Relaxed crystal structures

La5Cu4As4O4Cl2 (I4/mmm), relaxed in r2SCAN:
{"group": "I4/mmm", "cell": {"a": 4.108, "c": 41.934}, "sites": [["La", "2a", 0, 0, 0], ["La", "4e", 0, 0, 0.1959], ["La", "4e", 0, 0, 0.3619], ["Cu", "8g", 0, 0.5, 0.0648], ["As", "4e", 0, 0, 0.0955], ["As", "4e", 0, 0, 0.4689], ["O", "8g", 0, 0.5, 0.1669], ["Cl", "4e", 0, 0, 0.2719]]}
